Relaxed surfaces of AlGaO3 (C2/m)

Miller indices refer to the conventional cell with roughly a = 12.1 Å, b = 3.0 Å, c = 5.7 Å, beta = 103.4°. A slab's termination, or an adsorbate's site, needn't be the most stable one. Unless it was free, the lattice is the bulk crystal's, which may come from another functional.

A (100) slab with F added as an adsorbate (Al8FGa8O24, net moment 1 μB), relaxed in r2SCAN with the first 26 atoms held:
41
Lattice="-5.9719 0 0 -2.9859 -5.7019 0 0 0 23.8632" pbc="T T F"
O -5.972 -5.505 5.764
O -2.986 -5.505 5.764
O -5.972 -2.966 5.785
O -2.986 -2.966 5.785
Ga -7.465 -4.24 6.018
Ga -4.479 -4.24 6.018
Al -5.972 -1.38 6.608
Al -2.986 -1.38 6.608
O -4.479 -1.365 7.572
O -1.493 -1.365 7.572
O -7.465 -4.262 7.931
O -4.479 -4.262 7.931
Al -5.972 -4.23 8.858
Al -2.986 -4.23 8.858
Ga -4.479 -1.443 9.545
Ga -1.493 -1.443 9.545
O -5.972 -2.668 9.652
O -2.986 -2.668 9.652
O -5.972 -0.068 9.756
O -2.986 -0.068 9.756
O -4.479 -1.282 11.607
O -1.493 -1.282 11.607
O -7.465 -4.383 11.712
O -4.479 -4.383 11.712
Ga -5.972 -5.608 11.818
Ga -2.986 -5.608 11.818
Al -4.48 -2.819 12.495
Al -1.49 -2.819 12.495
O -5.971 -2.794 13.39
O -2.985 -2.746 13.39
O -2.988 -5.698 13.774
O -2.986 -0.006 13.946
Al -7.623 -5.688 15.001
Al -4.324 -5.687 15.001
Ga -2.985 -2.875 15.306
Ga -5.971 -2.769 15.306
O -7.378 -4.025 15.482
O -4.563 -4.025 15.485
O -4.395 -1.63 15.55
O -1.575 -1.63 15.552
F -2.983 -5.659 16.279
